Relaxed structures: Fm-3m NbN(100) on I4/mmm TiH2(101)

5 cells of NbN(100) on 6 of TiH2(101), with [011] along [010]; the film is strained by +2.6% and +1.2% in the plane and −0.4% along its normal. The learned potential PET-MAD placed the film on the substrate, for up to three pairs of terminations. DFT then relaxed up to 6 Å on each side of the interface, with the rest of the substrate held and the rest of the film rigid, and the same atoms of each slab alone.

The interface (48 H, 30 N, 30 Nb and 24 Ti atoms), relaxed in r2SCAN+rVV10:
132
Lattice="1.6598 2.7287 0 -13.4583 8.1862 0 0 0 35.84" pbc="T T F"
H 0.512 1.544 7.025
H -3.974 4.272 7.025
H -0.901 4.272 7.025
H -8.46 7.001 7.025
H -5.388 7.001 7.025
H -9.874 9.73 7.025
Ti -0.996 2.461 7.809
Ti -5.482 5.189 7.809
Ti -2.409 5.189 7.809
Ti -9.968 7.918 7.809
Ti -6.895 7.918 7.809
Ti -11.381 10.647 7.809
H -2.529 3.393 8.401
H 0.544 3.393 8.401
H -7.016 6.122 8.401
H -3.943 6.122 8.401
H -11.502 8.85 8.401
H -8.429 8.85 8.401
H -1.061 2.504 9.652
H -5.547 5.233 9.652
H -2.474 5.233 9.652
H -10.033 7.962 9.652
H -6.96 7.962 9.652
H -11.446 10.69 9.652
Ti -2.594 3.441 10.307
Ti 0.479 3.441 10.307
Ti -7.08 6.169 10.307
Ti -4.007 6.169 10.307
Ti -11.566 8.898 10.307
Ti -8.493 8.898 10.307
H 0.359 1.643 10.923
H -4.127 4.372 10.923
H -1.054 4.372 10.923
H -8.613 7.101 10.923
H -5.54 7.101 10.923
H -10.026 9.829 10.923
H -2.676 3.483 12.187
H 0.425 3.463 12.196
H -7.16 6.193 12.222
H -4.079 6.198 12.21
H -11.621 8.917 12.211
H -8.568 8.921 12.218
Ti 0.334 1.646 12.842
Ti -1.154 4.428 12.773
Ti -4.174 4.384 12.875
Ti -8.674 7.107 12.892
Ti -5.641 7.133 12.852
Ti -10.123 9.873 12.862
H -1.216 2.592 13.304
H -5.713 5.307 13.438
H -10.204 8.049 13.45
H -2.635 5.315 13.5
H -7.132 8.036 13.564
H -11.631 10.789 13.551
H -2.845 1.746 14.626
H 0.28 1.685 14.802
H -4.077 4.304 14.788
H -8.682 7.087 14.821
H -5.64 7.107 14.791
H -10.23 9.921 14.804
Ti -1.27 2.666 15.13
Ti -5.612 5.218 15.276
Ti -10.243 8.05 15.286
Ti -2.563 5.246 15.707
Ti -7.213 8.037 15.713
Ti -11.804 10.893 15.692
H -1.555 0.991 15.883
H -4.134 6.2 15.961
H -8.765 9.024 16.006
H -2.612 3.396 16.056
H -7.075 6.082 16.096
H -11.722 8.954 16.117
Nb -1.776 1.717 17.682
N 1.19 2.823 17.741
N -2.177 4.893 17.759
N -7.201 7.992 17.753
Nb -6.76 5.852 18.044
Nb -4.228 4.305 18.084
Nb -9.277 7.4 18.05
Nb -11.83 8.923 18.058
N -9.711 9.502 18.149
N -4.68 6.436 18.201
Nb 0.696 2.806 19.889
Nb -2.022 4.469 19.919
N -1.474 2.302 19.997
Nb -7.3 7.849 20.038
N -4.134 3.883 20.238
N -6.786 5.624 20.241
Nb -4.646 6.045 20.239
N -9.516 7.277 20.248
N -12.277 8.849 20.211
Nb -10.107 9.371 20.196
N 0.753 2.951 22.151
N -1.876 4.552 22.176
N -7.268 7.907 22.251
Nb -1.381 2.4 22.398
Nb -3.992 4.062 22.444
N -4.565 6.229 22.388
Nb -12.166 9.033 22.44
N -9.992 9.536 22.355
Nb -6.742 5.783 22.454
Nb -9.394 7.398 22.453
N -1.596 2.088 24.51
Nb 0.58 2.634 24.51
N -4.288 3.725 24.51
Nb -2.112 4.271 24.51
N -6.98 5.362 24.51
Nb -4.804 5.908 24.51
N -9.671 7 24.51
Nb -7.495 7.545 24.51
N -12.363 8.637 24.51
Nb -10.187 9.183 24.51
N 0.591 2.647 26.663
N -2.101 4.285 26.663
N -4.792 5.922 26.663
N -7.484 7.559 26.663
N -10.176 9.196 26.663
Nb -1.585 2.102 26.826
Nb -4.277 3.739 26.826
Nb -6.968 5.377 26.826
Nb -9.66 7.014 26.826
Nb -12.352 8.651 26.826
Nb 0.581 2.639 28.745
Nb -2.111 4.277 28.745
Nb -4.802 5.914 28.745
Nb -7.494 7.551 28.745
Nb -10.186 9.188 28.745
N -1.592 2.093 29.013
N -4.284 3.73 29.013
N -6.975 5.368 29.013
N -9.667 7.005 29.013
N -12.359 8.642 29.013

The strained slab of Fm-3m NbN(100) alone (30 N and 30 Nb atoms), relaxed in r2SCAN+rVV10:
60
Lattice="1.6598 2.7287 0 -13.4583 8.1862 0 0 0 25.6" pbc="T T F"
N 0.656 2.801 7.173
N -2.036 4.438 7.174
N -4.727 6.075 7.173
N -7.419 7.713 7.173
N -10.111 9.35 7.173
Nb -1.514 2.28 7.493
Nb -4.205 3.917 7.493
Nb -6.897 5.554 7.493
Nb -9.589 7.191 7.493
Nb -12.28 8.829 7.493
Nb 0.6 2.619 9.446
Nb -2.092 4.256 9.446
Nb -4.784 5.893 9.446
Nb -7.475 7.53 9.446
Nb -10.167 9.168 9.446
N -1.576 2.078 9.59
N -4.268 3.715 9.59
N -6.959 5.353 9.59
N -9.651 6.99 9.59
N -12.343 8.627 9.59
N 0.65 2.797 11.647
N -2.042 4.434 11.647
N -4.734 6.072 11.647
N -7.425 7.709 11.647
N -10.117 9.346 11.647
Nb -1.506 2.287 11.811
Nb -4.198 3.924 11.811
Nb -6.89 5.562 11.811
Nb -9.581 7.199 11.811
Nb -12.273 8.836 11.811
N -1.678 1.902 13.881
Nb 0.498 2.448 13.881
N -4.37 3.539 13.881
Nb -2.194 4.085 13.881
N -7.061 5.176 13.881
Nb -4.886 5.722 13.881
N -9.753 6.814 13.881
Nb -7.577 7.359 13.881
N -12.445 8.451 13.881
Nb -10.269 8.996 13.881
N 0.509 2.461 16.035
N -2.182 4.098 16.035
N -4.874 5.736 16.035
N -7.566 7.373 16.035
N -10.257 9.01 16.035
Nb -1.667 1.916 16.198
Nb -4.359 3.553 16.198
Nb -7.05 5.19 16.198
Nb -9.742 6.827 16.198
Nb -12.434 8.465 16.198
Nb 0.499 2.453 18.116
Nb -2.192 4.09 18.116
Nb -4.884 5.727 18.116
Nb -7.576 7.365 18.116
Nb -10.267 9.002 18.116
N -1.674 1.907 18.384
N -4.366 3.544 18.384
N -7.057 5.181 18.384
N -9.749 6.819 18.384
N -12.441 8.456 18.384
